Relaxed structures from a DFT study of an adlayer of atomic F on Ru(0001)

They can include metastable forms and reference structures, such as a clean host or a free molecule. Learned potentials proposed many of the starting structures, and made any amorphous part.

A slab (F8Ru64), relaxed in rev-vdW-DF2 with the first 32 atoms held:
72
Lattice="10.8425 0 0 -5.4212 9.3898 0 0 0 22.5" pbc="T T F"
Ru 0 1.565 6
Ru 2.711 1.565 6
Ru 5.421 1.565 6
Ru 8.132 1.565 6
Ru -1.355 3.912 6
Ru 1.355 3.912 6
Ru 4.066 3.912 6
Ru 6.777 3.912 6
Ru -2.711 6.26 6
Ru 0 6.26 6
Ru 2.711 6.26 6
Ru 5.421 6.26 6
Ru -4.066 8.607 6
Ru -1.355 8.607 6
Ru 1.355 8.607 6
Ru 4.066 8.607 6
Ru 1.355 0.783 8.138
Ru 4.066 0.783 8.138
Ru 6.777 0.783 8.138
Ru 9.487 0.783 8.138
Ru 0 3.13 8.138
Ru 2.711 3.13 8.138
Ru 5.421 3.13 8.138
Ru 8.132 3.13 8.138
Ru -1.355 5.477 8.138
Ru 1.355 5.477 8.138
Ru 4.066 5.477 8.138
Ru 6.777 5.477 8.138
Ru -2.711 7.825 8.138
Ru 0 7.825 8.138
Ru 2.711 7.825 8.138
Ru 5.421 7.825 8.138
Ru 8.131 1.548 10.274
Ru -0.001 1.566 10.278
Ru 2.726 1.574 10.259
Ru 5.424 1.575 10.283
Ru -1.34 3.921 10.268
Ru 1.373 3.914 10.289
Ru 4.065 3.921 10.305
Ru 6.759 3.916 10.28
Ru 2.717 6.241 10.277
Ru -2.715 6.268 10.261
Ru 0.003 6.252 10.264
Ru 5.422 6.257 10.27
Ru -4.074 8.603 10.294
Ru -1.346 8.605 10.262
Ru 1.349 8.617 10.282
Ru 4.084 8.615 10.286
Ru 4.05 0.723 12.312
Ru 1.367 0.828 12.306
Ru 9.489 0.792 12.34
Ru -0.019 3.141 12.31
Ru 2.681 3.1 12.343
Ru 5.44 3.095 12.343
Ru 8.155 3.129 12.28
Ru -1.41 5.495 12.313
Ru 1.329 5.518 12.335
Ru 4.101 5.516 12.342
Ru 6.83 5.489 12.325
Ru 0.01 7.766 12.323
Ru 2.719 7.836 12.277
Ru 5.411 7.771 12.346
Ru -2.685 7.87 12.323
Ru 6.75 0.808 12.383
F 2.692 9.302 13.939
F 1.774 2.16 14.015
F -1.329 2.482 13.951
F -2.713 5.278 14.019
F 0.847 6.745 14.026
F 4.578 6.751 14.041
F -2.111 9.023 14.026
F 6.112 2.136 14.057

A slab (F8Ru64), relaxed in rev-vdW-DF2 with the first 32 atoms held:
72
Lattice="10.8425 0 0 -5.4212 9.3898 0 0 0 22.5" pbc="T T F"
Ru 0 1.565 6
Ru 2.711 1.565 6
Ru 5.421 1.565 6
Ru 8.132 1.565 6
Ru -1.355 3.912 6
Ru 1.355 3.912 6
Ru 4.066 3.912 6
Ru 6.777 3.912 6
Ru -2.711 6.26 6
Ru 0 6.26 6
Ru 2.711 6.26 6
Ru 5.421 6.26 6
Ru -4.066 8.607 6
Ru -1.355 8.607 6
Ru 1.355 8.607 6
Ru 4.066 8.607 6
Ru 1.355 0.783 8.138
Ru 4.066 0.783 8.138
Ru 6.777 0.783 8.138
Ru 9.487 0.783 8.138
Ru 0 3.13 8.138
Ru 2.711 3.13 8.138
Ru 5.421 3.13 8.138
Ru 8.132 3.13 8.138
Ru -1.355 5.477 8.138
Ru 1.355 5.477 8.138
Ru 4.066 5.477 8.138
Ru 6.777 5.477 8.138
Ru -2.711 7.825 8.138
Ru 0 7.825 8.138
Ru 2.711 7.825 8.138
Ru 5.421 7.825 8.138
Ru -0.006 1.558 10.264
Ru 2.727 1.553 10.266
Ru 5.416 1.553 10.281
Ru 8.142 1.557 10.262
Ru -1.356 3.914 10.307
Ru 1.358 3.925 10.269
Ru 4.066 3.91 10.301
Ru 6.789 3.918 10.264
Ru 0.011 6.25 10.267
Ru -2.712 6.255 10.275
Ru 2.702 6.256 10.283
Ru 5.435 6.262 10.262
Ru -4.063 8.6 10.307
Ru -1.355 8.613 10.268
Ru 1.353 8.601 10.305
Ru 4.066 8.613 10.265
Ru 1.356 0.815 12.304
Ru 4.061 0.773 12.344
Ru 6.792 0.816 12.315
Ru 9.491 0.792 12.332
Ru 0.034 3.111 12.308
Ru 2.665 3.098 12.307
Ru 5.447 3.122 12.303
Ru 8.099 3.102 12.317
Ru -1.374 5.507 12.32
Ru 1.349 5.479 12.346
Ru 4.084 5.485 12.304
Ru 6.734 5.458 12.331
Ru -2.691 7.787 12.324
Ru -0.038 7.798 12.311
Ru 2.758 7.819 12.326
Ru 5.377 7.815 12.321
F 1.371 2.362 13.943
F 6.937 2.257 13.962
F 5.596 4.887 13.989
F -1.381 7.038 13.957
F 4.063 7.359 13.981
F 9.539 0.859 14.241
F 4.045 0.769 14.257
F 1.333 5.465 14.26

A slab (F8Ru64), relaxed in rev-vdW-DF2 with the first 32 atoms held:
72
Lattice="10.8425 0 0 -5.4212 9.3898 0 0 0 22.5" pbc="T T F"
Ru 0 1.565 6
Ru 2.711 1.565 6
Ru 5.421 1.565 6
Ru 8.132 1.565 6
Ru -1.355 3.912 6
Ru 1.355 3.912 6
Ru 4.066 3.912 6
Ru 6.777 3.912 6
Ru -2.711 6.26 6
Ru 0 6.26 6
Ru 2.711 6.26 6
Ru 5.421 6.26 6
Ru -4.066 8.607 6
Ru -1.355 8.607 6
Ru 1.355 8.607 6
Ru 4.066 8.607 6
Ru 1.355 0.783 8.138
Ru 4.066 0.783 8.138
Ru 6.777 0.783 8.138
Ru 9.487 0.783 8.138
Ru 0 3.13 8.138
Ru 2.711 3.13 8.138
Ru 5.421 3.13 8.138
Ru 8.132 3.13 8.138
Ru -1.355 5.477 8.138
Ru 1.355 5.477 8.138
Ru 4.066 5.477 8.138
Ru 6.777 5.477 8.138
Ru -2.711 7.825 8.138
Ru 0 7.825 8.138
Ru 2.711 7.825 8.138
Ru 5.421 7.825 8.138
Ru 0.008 1.556 10.262
Ru 2.715 1.552 10.288
Ru 5.414 1.566 10.281
Ru 8.137 1.566 10.276
Ru -1.354 3.908 10.3
Ru 1.349 3.907 10.255
Ru 4.071 3.899 10.293
Ru 6.777 3.906 10.267
Ru -2.696 6.248 10.256
Ru 0.006 6.26 10.272
Ru 2.702 6.256 10.265
Ru 5.429 6.252 10.258
Ru -4.055 8.614 10.292
Ru -1.349 8.619 10.286
Ru 1.351 8.612 10.305
Ru 4.072 8.61 10.269
Ru 1.328 0.829 12.345
Ru 4.099 0.767 12.345
Ru 9.441 0.772 12.312
Ru 0.009 3.065 12.325
Ru 2.709 3.151 12.312
Ru 5.488 3.159 12.341
Ru 8.081 3.158 12.335
Ru 1.39 5.41 12.317
Ru -1.315 5.503 12.326
Ru 4.084 5.508 12.293
Ru 6.809 5.533 12.306
Ru -2.732 7.807 12.311
Ru -0.026 7.752 12.336
Ru 2.74 7.779 12.306
Ru 5.403 7.821 12.299
Ru 6.772 0.785 12.367
F 5.23 0.474 14.037
F 8.32 0.472 14.015
F 0.791 1.99 14.038
F 6.771 3.1 14.043
F 2.257 4.521 14.008
F -0.787 6.653 14.039
F -3.779 6.807 13.988
F 4.024 7.013 13.953

A slab (F10Ru64), relaxed in rev-vdW-DF2 with the first 32 atoms held:
74
Lattice="10.8425 0 0 -5.4212 9.3898 0 0 0 22.5" pbc="T T F"
Ru 0 1.565 6
Ru 2.711 1.565 6
Ru 5.421 1.565 6
Ru 8.132 1.565 6
Ru -1.355 3.912 6
Ru 1.355 3.912 6
Ru 4.066 3.912 6
Ru 6.777 3.912 6
Ru -2.711 6.26 6
Ru 0 6.26 6
Ru 2.711 6.26 6
Ru 5.421 6.26 6
Ru -4.066 8.607 6
Ru -1.355 8.607 6
Ru 1.355 8.607 6
Ru 4.066 8.607 6
Ru 1.355 0.783 8.138
Ru 4.066 0.783 8.138
Ru 6.777 0.783 8.138
Ru 9.487 0.783 8.138
Ru 0 3.13 8.138
Ru 2.711 3.13 8.138
Ru 5.421 3.13 8.138
Ru 8.132 3.13 8.138
Ru -1.355 5.477 8.138
Ru 1.355 5.477 8.138
Ru 4.066 5.477 8.138
Ru 6.777 5.477 8.138
Ru -2.711 7.825 8.138
Ru 0 7.825 8.138
Ru 2.711 7.825 8.138
Ru 5.421 7.825 8.138
Ru 0.003 1.565 10.278
Ru 2.718 1.563 10.269
Ru 5.419 1.559 10.256
Ru 8.135 1.563 10.268
Ru -1.355 3.909 10.318
Ru 1.358 3.916 10.272
Ru 4.073 3.913 10.3
Ru 6.779 3.912 10.265
Ru -2.708 6.26 10.278
Ru 0.007 6.258 10.269
Ru 2.708 6.254 10.256
Ru 5.424 6.258 10.268
Ru -4.066 8.604 10.319
Ru -1.353 8.611 10.272
Ru 1.362 8.608 10.3
Ru 4.069 8.607 10.265
Ru 1.358 0.847 12.336
Ru 4.082 0.795 12.327
Ru 6.767 0.81 12.303
Ru 9.47 0.772 12.329
Ru 2.696 3.124 12.304
Ru 5.455 3.102 12.303
Ru 8.071 3.099 12.33
Ru -1.353 5.542 12.336
Ru 1.371 5.49 12.328
Ru 4.056 5.504 12.303
Ru 6.759 5.467 12.329
Ru -0.014 7.819 12.304
Ru 2.744 7.797 12.303
Ru 5.36 7.793 12.33
Ru 0.075 3.092 12.353
Ru -2.637 7.787 12.353
F -1.304 3.918 13.817
F -4.016 8.613 13.817
F 6.697 2.313 13.946
F 3.987 7.009 13.946
F 1.438 2.409 13.96
F -1.273 7.103 13.96
F 4.07 0.795 14.238
F 9.476 0.78 14.238
F 1.359 5.49 14.238
F 6.765 5.474 14.238

A slab (F10Ru64), relaxed in rev-vdW-DF2 with the first 32 atoms held:
74
Lattice="10.8425 0 0 -5.4212 9.3898 0 0 0 22.5" pbc="T T F"
Ru 0 1.565 6
Ru 2.711 1.565 6
Ru 5.421 1.565 6
Ru 8.132 1.565 6
Ru -1.355 3.912 6
Ru 1.355 3.912 6
Ru 4.066 3.912 6
Ru 6.777 3.912 6
Ru -2.711 6.26 6
Ru 0 6.26 6
Ru 2.711 6.26 6
Ru 5.421 6.26 6
Ru -4.066 8.607 6
Ru -1.355 8.607 6
Ru 1.355 8.607 6
Ru 4.066 8.607 6
Ru 1.355 0.783 8.138
Ru 4.066 0.783 8.138
Ru 6.777 0.783 8.138
Ru 9.487 0.783 8.138
Ru 0 3.13 8.138
Ru 2.711 3.13 8.138
Ru 5.421 3.13 8.138
Ru 8.132 3.13 8.138
Ru -1.355 5.477 8.138
Ru 1.355 5.477 8.138
Ru 4.066 5.477 8.138
Ru 6.777 5.477 8.138
Ru -2.711 7.825 8.138
Ru 0 7.825 8.138
Ru 2.711 7.825 8.138
Ru 5.421 7.825 8.138
Ru 0.002 1.564 10.265
Ru 2.719 1.557 10.254
Ru 5.42 1.554 10.275
Ru 8.127 1.565 10.281
Ru -1.354 3.912 10.313
Ru 1.358 3.913 10.27
Ru 4.065 3.911 10.292
Ru 6.789 3.914 10.26
Ru -2.707 6.26 10.27
Ru -0.003 6.258 10.285
Ru 2.711 6.261 10.291
Ru 5.431 6.265 10.252
Ru -4.063 8.602 10.294
Ru -1.356 8.608 10.266
Ru 1.357 8.597 10.314
Ru 4.064 8.604 10.267
Ru 1.361 0.804 12.298
Ru 4.04 0.784 12.328
Ru 6.765 0.821 12.341
Ru 9.504 0.789 12.321
Ru 0.057 3.098 12.333
Ru 2.68 3.098 12.299
Ru 5.45 3.112 12.288
Ru 8.084 3.12 12.346
Ru -1.388 5.51 12.344
Ru 1.369 5.467 12.337
Ru 4.099 5.467 12.3
Ru 6.711 5.478 12.318
Ru -2.689 7.791 12.312
Ru -0.058 7.807 12.339
Ru 5.388 7.823 12.309
Ru 2.8 7.797 12.374
F 1.349 8.577 13.838
F 1.441 2.316 13.942
F -1.355 3.917 13.862
F 6.771 2.346 13.95
F 5.614 5.036 14.007
F -1.487 7.1 13.966
F 4.169 7.42 13.996
F 4.032 0.79 14.238
F 9.505 0.871 14.224
F 1.348 5.468 14.244

A slab (F10Ru64), relaxed in rev-vdW-DF2 with the first 32 atoms held:
74
Lattice="10.8425 0 0 -5.4212 9.3898 0 0 0 22.5" pbc="T T F"
Ru 0 1.565 6
Ru 2.711 1.565 6
Ru 5.421 1.565 6
Ru 8.132 1.565 6
Ru -1.355 3.912 6
Ru 1.355 3.912 6
Ru 4.066 3.912 6
Ru 6.777 3.912 6
Ru -2.711 6.26 6
Ru 0 6.26 6
Ru 2.711 6.26 6
Ru 5.421 6.26 6
Ru -4.066 8.607 6
Ru -1.355 8.607 6
Ru 1.355 8.607 6
Ru 4.066 8.607 6
Ru 1.355 0.783 8.138
Ru 4.066 0.783 8.138
Ru 6.777 0.783 8.138
Ru 9.487 0.783 8.138
Ru 0 3.13 8.138
Ru 2.711 3.13 8.138
Ru 5.421 3.13 8.138
Ru 8.132 3.13 8.138
Ru -1.355 5.477 8.138
Ru 1.355 5.477 8.138
Ru 4.066 5.477 8.138
Ru 6.777 5.477 8.138
Ru -2.711 7.825 8.138
Ru 0 7.825 8.138
Ru 2.711 7.825 8.138
Ru 5.421 7.825 8.138
Ru 0.001 1.564 10.27
Ru 2.716 1.562 10.267
Ru 5.429 1.566 10.281
Ru 8.131 1.565 10.284
Ru -1.354 3.911 10.276
Ru 1.356 3.906 10.285
Ru 4.067 3.912 10.274
Ru 6.779 3.905 10.281
Ru -2.71 6.257 10.266
Ru 0.001 6.259 10.286
Ru 2.716 6.263 10.285
Ru 5.427 6.256 10.267
Ru -4.063 8.605 10.296
Ru -1.352 8.608 10.266
Ru 1.357 8.607 10.276
Ru 4.067 8.607 10.27
Ru 1.355 0.806 12.305
Ru 4.065 0.781 12.329
Ru 6.778 0.793 12.322
Ru 9.491 0.78 12.332
Ru 0.005 3.108 12.348
Ru 2.72 3.118 12.327
Ru 5.428 3.126 12.323
Ru 8.124 3.123 12.322
Ru -1.371 5.485 12.329
Ru 1.36 5.474 12.335
Ru 4.081 5.475 12.327
Ru 6.778 5.479 12.329
Ru -2.678 7.806 12.305
Ru -0.014 7.834 12.33
Ru 2.732 7.831 12.348
Ru 5.401 7.813 12.305
F 1.337 2.265 13.93
F -1.429 3.836 13.913
F 4.194 3.839 13.93
F -1.442 7.093 13.932
F 4.128 7.1 13.93
F 1.384 8.709 13.913
F 4.028 0.758 14.238
F 9.523 0.761 14.24
F 1.357 5.476 14.238
F 6.779 5.521 14.238

A slab (F10Ru64), relaxed in rev-vdW-DF2 with the first 32 atoms held:
74
Lattice="10.8425 0 0 -5.4212 9.3898 0 0 0 22.5" pbc="T T F"
Ru 0 1.565 6
Ru 2.711 1.565 6
Ru 5.421 1.565 6
Ru 8.132 1.565 6
Ru -1.355 3.912 6
Ru 1.355 3.912 6
Ru 4.066 3.912 6
Ru 6.777 3.912 6
Ru -2.711 6.26 6
Ru 0 6.26 6
Ru 2.711 6.26 6
Ru 5.421 6.26 6
Ru -4.066 8.607 6
Ru -1.355 8.607 6
Ru 1.355 8.607 6
Ru 4.066 8.607 6
Ru 1.355 0.783 8.138
Ru 4.066 0.783 8.138
Ru 6.777 0.783 8.138
Ru 9.487 0.783 8.138
Ru 0 3.13 8.138
Ru 2.711 3.13 8.138
Ru 5.421 3.13 8.138
Ru 8.132 3.13 8.138
Ru -1.355 5.477 8.138
Ru 1.355 5.477 8.138
Ru 4.066 5.477 8.138
Ru 6.777 5.477 8.138
Ru -2.711 7.825 8.138
Ru 0 7.825 8.138
Ru 2.711 7.825 8.138
Ru 5.421 7.825 8.138
Ru 0.004 1.565 10.279
Ru 2.718 1.562 10.269
Ru 5.419 1.559 10.257
Ru 8.135 1.563 10.268
Ru -1.355 3.91 10.316
Ru 1.358 3.916 10.272
Ru 4.073 3.912 10.3
Ru 6.779 3.912 10.266
Ru -2.707 6.26 10.279
Ru 0.007 6.257 10.269
Ru 2.708 6.254 10.257
Ru 5.425 6.258 10.268
Ru -4.066 8.604 10.316
Ru -1.353 8.611 10.272
Ru 1.362 8.607 10.3
Ru 4.069 8.607 10.266
Ru 1.36 0.842 12.335
Ru 4.08 0.795 12.328
Ru 6.767 0.809 12.304
Ru 9.472 0.772 12.329
Ru 2.694 3.122 12.305
Ru 5.454 3.103 12.304
Ru 8.075 3.1 12.331
Ru -1.351 5.536 12.335
Ru 1.37 5.489 12.328
Ru 4.056 5.504 12.304
Ru 6.761 5.467 12.329
Ru -0.017 7.817 12.305
Ru 2.744 7.797 12.304
Ru 5.364 7.795 12.331
Ru 0.068 3.096 12.352
Ru -2.642 7.791 12.352
F -1.312 3.914 13.828
F -4.021 8.608 13.826
F 6.701 2.313 13.945
F 3.989 7.007 13.945
F 1.435 2.405 13.957
F -1.273 7.104 13.958
F 4.07 0.797 14.238
F 9.478 0.777 14.237
F 1.361 5.491 14.238
F 6.765 5.472 14.238

A slab (F12Ru64), relaxed in rev-vdW-DF2 with the first 32 atoms held:
76
Lattice="10.8425 0 0 -5.4212 9.3898 0 0 0 22.5" pbc="T T F"
Ru 0 1.565 6
Ru 2.711 1.565 6
Ru 5.421 1.565 6
Ru 8.132 1.565 6
Ru -1.355 3.912 6
Ru 1.355 3.912 6
Ru 4.066 3.912 6
Ru 6.777 3.912 6
Ru -2.711 6.26 6
Ru 0 6.26 6
Ru 2.711 6.26 6
Ru 5.421 6.26 6
Ru -4.066 8.607 6
Ru -1.355 8.607 6
Ru 1.355 8.607 6
Ru 4.066 8.607 6
Ru 1.355 0.783 8.138
Ru 4.066 0.783 8.138
Ru 6.777 0.783 8.138
Ru 9.487 0.783 8.138
Ru 0 3.13 8.138
Ru 2.711 3.13 8.138
Ru 5.421 3.13 8.138
Ru 8.132 3.13 8.138
Ru -1.355 5.477 8.138
Ru 1.355 5.477 8.138
Ru 4.066 5.477 8.138
Ru 6.777 5.477 8.138
Ru -2.711 7.825 8.138
Ru 0 7.825 8.138
Ru 2.711 7.825 8.138
Ru 5.421 7.825 8.138
Ru 0.007 1.568 10.269
Ru 2.708 1.567 10.271
Ru 5.428 1.568 10.27
Ru 8.129 1.567 10.271
Ru -1.35 3.909 10.3
Ru 1.356 3.905 10.27
Ru 4.072 3.909 10.298
Ru 6.778 3.905 10.27
Ru -2.704 6.263 10.269
Ru -0.003 6.262 10.271
Ru 2.718 6.263 10.27
Ru 5.418 6.262 10.271
Ru -4.06 8.604 10.3
Ru -1.354 8.6 10.27
Ru 1.362 8.604 10.298
Ru 4.067 8.6 10.27
Ru 1.351 0.803 12.321
Ru 4.068 0.782 12.319
Ru 6.772 0.8 12.319
Ru 9.488 0.782 12.319
Ru 2.694 3.126 12.32
Ru 8.111 3.123 12.32
Ru -1.36 5.498 12.32
Ru 1.357 5.476 12.319
Ru 4.061 5.496 12.32
Ru 6.778 5.476 12.319
Ru -0.018 7.821 12.32
Ru 5.401 7.818 12.321
Ru 0.073 3.088 12.36
Ru 5.492 3.089 12.36
Ru -2.637 7.782 12.359
Ru 2.783 7.783 12.36
F -1.285 3.873 13.846
F -3.998 8.569 13.846
F 1.346 2.35 13.948
F 6.77 2.352 13.948
F 4.134 3.87 13.852
F -1.364 7.044 13.948
F 4.059 7.047 13.948
F 1.424 8.564 13.851
F 4.069 0.776 14.223
F 9.493 0.779 14.223
F 1.359 5.472 14.223
F 6.783 5.473 14.223

A slab (F12Ru64), relaxed in rev-vdW-DF2 with the first 32 atoms held:
76
Lattice="10.8425 0 0 -5.4212 9.3898 0 0 0 22.5" pbc="T T F"
Ru 0 1.565 6
Ru 2.711 1.565 6
Ru 5.421 1.565 6
Ru 8.132 1.565 6
Ru -1.355 3.912 6
Ru 1.355 3.912 6
Ru 4.066 3.912 6
Ru 6.777 3.912 6
Ru -2.711 6.26 6
Ru 0 6.26 6
Ru 2.711 6.26 6
Ru 5.421 6.26 6
Ru -4.066 8.607 6
Ru -1.355 8.607 6
Ru 1.355 8.607 6
Ru 4.066 8.607 6
Ru 1.355 0.783 8.138
Ru 4.066 0.783 8.138
Ru 6.777 0.783 8.138
Ru 9.487 0.783 8.138
Ru 0 3.13 8.138
Ru 2.711 3.13 8.138
Ru 5.421 3.13 8.138
Ru 8.132 3.13 8.138
Ru -1.355 5.477 8.138
Ru 1.355 5.477 8.138
Ru 4.066 5.477 8.138
Ru 6.777 5.477 8.138
Ru -2.711 7.825 8.138
Ru 0 7.825 8.138
Ru 2.711 7.825 8.138
Ru 5.421 7.825 8.138
Ru -0.006 1.567 10.264
Ru 2.717 1.567 10.303
Ru 5.406 1.574 10.302
Ru 8.115 1.561 10.264
Ru -1.361 3.931 10.265
Ru 1.359 3.913 10.294
Ru 4.068 3.907 10.303
Ru 6.769 3.917 10.258
Ru -2.725 6.269 10.302
Ru -0.017 6.256 10.264
Ru 2.705 6.262 10.264
Ru 5.427 6.262 10.302
Ru -4.064 8.602 10.303
Ru -1.363 8.612 10.258
Ru 1.35 8.626 10.265
Ru 4.069 8.608 10.293
Ru 1.306 0.815 12.334
Ru 6.781 0.776 12.332
Ru 9.465 0.815 12.323
Ru -0.026 3.138 12.31
Ru 2.681 3.147 12.337
Ru 8.175 3.104 12.282
Ru -1.352 5.471 12.332
Ru 1.332 5.511 12.325
Ru 4.017 5.511 12.334
Ru 0.043 7.798 12.283
Ru 2.686 7.833 12.309
Ru 5.392 7.843 12.336
Ru 4.039 0.688 12.383
Ru 5.488 3.201 12.386
Ru 6.749 5.383 12.382
Ru -2.644 7.896 12.386
F 4.255 2.239 13.847
F -3.88 6.935 13.846
F -0.002 0.018 13.925
F 1.318 2.353 13.927
F 2.712 4.71 13.925
F 4.023 7.051 13.927
F 9.225 2.429 13.961
F 1.083 7.112 13.962
F 6.155 4.272 14.07
F -1.979 8.967 14.071
F 6.798 0.75 14.234
F -1.339 5.443 14.234

A slab (F12Ru64), relaxed in rev-vdW-DF2 with the first 32 atoms held:
76
Lattice="10.8425 0 0 -5.4212 9.3898 0 0 0 22.5" pbc="T T F"
Ru 0 1.565 6
Ru 2.711 1.565 6
Ru 5.421 1.565 6
Ru 8.132 1.565 6
Ru -1.355 3.912 6
Ru 1.355 3.912 6
Ru 4.066 3.912 6
Ru 6.777 3.912 6
Ru -2.711 6.26 6
Ru 0 6.26 6
Ru 2.711 6.26 6
Ru 5.421 6.26 6
Ru -4.066 8.607 6
Ru -1.355 8.607 6
Ru 1.355 8.607 6
Ru 4.066 8.607 6
Ru 1.355 0.783 8.138
Ru 4.066 0.783 8.138
Ru 6.777 0.783 8.138
Ru 9.487 0.783 8.138
Ru 0 3.13 8.138
Ru 2.711 3.13 8.138
Ru 5.421 3.13 8.138
Ru 8.132 3.13 8.138
Ru -1.355 5.477 8.138
Ru 1.355 5.477 8.138
Ru 4.066 5.477 8.138
Ru 6.777 5.477 8.138
Ru -2.711 7.825 8.138
Ru 0 7.825 8.138
Ru 2.711 7.825 8.138
Ru 5.421 7.825 8.138
Ru -0.005 1.568 10.286
Ru 2.715 1.566 10.29
Ru 5.406 1.574 10.313
Ru 8.124 1.564 10.27
Ru -1.358 3.92 10.27
Ru 1.36 3.91 10.259
Ru 4.068 3.908 10.29
Ru 6.768 3.917 10.272
Ru -2.726 6.269 10.313
Ru -0.008 6.259 10.27
Ru 2.705 6.263 10.285
Ru 5.426 6.261 10.29
Ru -4.064 8.604 10.29
Ru -1.363 8.612 10.273
Ru 1.353 8.615 10.27
Ru 4.071 8.605 10.259
Ru 1.324 0.802 12.3
Ru 6.828 0.753 12.33
Ru 9.457 0.779 12.309
Ru 8.152 3.118 12.313
Ru -0.013 3.161 12.308
Ru 2.67 3.152 12.349
Ru -1.305 5.447 12.33
Ru 1.328 5.474 12.308
Ru 4.036 5.496 12.298
Ru 0.023 7.812 12.313
Ru 5.382 7.849 12.348
Ru 2.699 7.853 12.308
Ru 3.999 0.717 12.369
Ru 5.443 3.221 12.369
Ru 6.709 5.413 12.369
Ru -2.687 7.916 12.37
F 5.359 1.602 13.8
F -2.774 6.296 13.8
F 1.459 2.309 13.931
F 2.763 4.649 13.925
F 4.149 7.015 13.927
F -5.353 9.333 13.927
F 8.032 0.06 13.955
F 5.762 4.497 14.029
F -0.113 4.731 13.955
F -2.356 9.184 14.031
F 8.225 3.074 14.216
F 0.107 7.761 14.216

A slab (F12Ru64), relaxed in rev-vdW-DF2 with the first 32 atoms held:
76
Lattice="10.8425 0 0 -5.4212 9.3898 0 0 0 22.5" pbc="T T F"
Ru 0 1.565 6
Ru 2.711 1.565 6
Ru 5.421 1.565 6
Ru 8.132 1.565 6
Ru -1.355 3.912 6
Ru 1.355 3.912 6
Ru 4.066 3.912 6
Ru 6.777 3.912 6
Ru -2.711 6.26 6
Ru 0 6.26 6
Ru 2.711 6.26 6
Ru 5.421 6.26 6
Ru -4.066 8.607 6
Ru -1.355 8.607 6
Ru 1.355 8.607 6
Ru 4.066 8.607 6
Ru 1.355 0.783 8.138
Ru 4.066 0.783 8.138
Ru 6.777 0.783 8.138
Ru 9.487 0.783 8.138
Ru 0 3.13 8.138
Ru 2.711 3.13 8.138
Ru 5.421 3.13 8.138
Ru 8.132 3.13 8.138
Ru -1.355 5.477 8.138
Ru 1.355 5.477 8.138
Ru 4.066 5.477 8.138
Ru 6.777 5.477 8.138
Ru -2.711 7.825 8.138
Ru 0 7.825 8.138
Ru 2.711 7.825 8.138
Ru 5.421 7.825 8.138
Ru 0.001 1.559 10.303
Ru 2.702 1.57 10.258
Ru 5.416 1.583 10.264
Ru 8.134 1.563 10.294
Ru -1.361 3.916 10.264
Ru 1.361 3.914 10.303
Ru 4.051 3.921 10.302
Ru 6.758 3.908 10.264
Ru -2.716 6.278 10.264
Ru 0.002 6.258 10.295
Ru 2.712 6.254 10.303
Ru 5.413 6.265 10.258
Ru -4.081 8.616 10.302
Ru -1.374 8.603 10.264
Ru 1.35 8.611 10.264
Ru 4.072 8.609 10.303
Ru 4.109 0.758 12.282
Ru 6.743 0.788 12.316
Ru 9.458 0.799 12.338
Ru 5.427 3.127 12.332
Ru -0.052 3.16 12.334
Ru 8.11 3.155 12.315
Ru -1.389 5.483 12.317
Ru 1.326 5.494 12.337
Ru 6.82 5.453 12.282
Ru -2.706 7.822 12.332
Ru -0.022 7.851 12.316
Ru 2.659 7.854 12.334
Ru 1.423 0.855 12.384
Ru 2.682 3.036 12.384
Ru 4.133 5.549 12.384
Ru 5.393 7.73 12.384
F 2.9 4.585 13.847
F -5.233 9.281 13.846
F 8.107 -0.001 13.926
F -1.365 2.37 13.926
F -0.023 4.693 13.926
F 1.347 7.064 13.926
F 5.194 0.132 13.96
F 7.907 4.831 13.959
F 2.085 1.927 14.071
F 4.795 6.621 14.071
F 5.453 3.113 14.234
F -2.681 7.809 14.234

A slab (F16Ru64), relaxed in rev-vdW-DF2 with the first 32 atoms held:
80
Lattice="10.8425 0 0 -5.4212 9.3898 0 0 0 22.5" pbc="T T F"
Ru 0 1.565 6
Ru 2.711 1.565 6
Ru 5.421 1.565 6
Ru 8.132 1.565 6
Ru -1.355 3.912 6
Ru 1.355 3.912 6
Ru 4.066 3.912 6
Ru 6.777 3.912 6
Ru -2.711 6.26 6
Ru 0 6.26 6
Ru 2.711 6.26 6
Ru 5.421 6.26 6
Ru -4.066 8.607 6
Ru -1.355 8.607 6
Ru 1.355 8.607 6
Ru 4.066 8.607 6
Ru 1.355 0.783 8.138
Ru 4.066 0.783 8.138
Ru 6.777 0.783 8.138
Ru 9.487 0.783 8.138
Ru 0 3.13 8.138
Ru 2.711 3.13 8.138
Ru 5.421 3.13 8.138
Ru 8.132 3.13 8.138
Ru -1.355 5.477 8.138
Ru 1.355 5.477 8.138
Ru 4.066 5.477 8.138
Ru 6.777 5.477 8.138
Ru -2.711 7.825 8.138
Ru 0 7.825 8.138
Ru 2.711 7.825 8.138
Ru 5.421 7.825 8.138
Ru 0.033 1.579 10.29
Ru 2.744 1.58 10.29
Ru 5.455 1.58 10.29
Ru 8.165 1.579 10.29
Ru -1.334 3.931 10.26
Ru 1.376 3.931 10.26
Ru 4.087 3.931 10.26
Ru 6.797 3.931 10.26
Ru -2.677 6.274 10.29
Ru 0.033 6.275 10.29
Ru 2.744 6.274 10.29
Ru 5.455 6.274 10.29
Ru -4.045 8.626 10.26
Ru -1.334 8.626 10.26
Ru 1.376 8.626 10.26
Ru 4.087 8.626 10.26
Ru 0.014 3.221 12.349
Ru 2.724 3.222 12.35
Ru 5.436 3.221 12.35
Ru 8.146 3.223 12.35
Ru -2.696 7.915 12.35
Ru 2.726 7.915 12.35
Ru 1.464 0.755 12.365
Ru 4.175 0.754 12.365
Ru 6.886 0.755 12.365
Ru 9.597 0.753 12.364
Ru 1.464 5.449 12.364
Ru 6.885 5.45 12.365
Ru -1.247 5.45 12.365
Ru 4.175 5.45 12.365
Ru 0.014 7.917 12.35
Ru 5.436 7.916 12.35
F 0.812 2.035 13.878
F 3.523 2.035 13.877
F 6.233 2.035 13.878
F 8.944 2.036 13.876
F -1.899 6.73 13.879
F 0.812 6.731 13.877
F 3.522 6.73 13.879
F 6.233 6.731 13.878
F -0.514 4.391 13.999
F 2.197 4.391 14
F 4.907 4.39 13.999
F 7.618 4.392 14
F -3.225 9.085 13.999
F -0.513 9.086 14
F 2.197 9.086 13.999
F 4.907 9.086 14
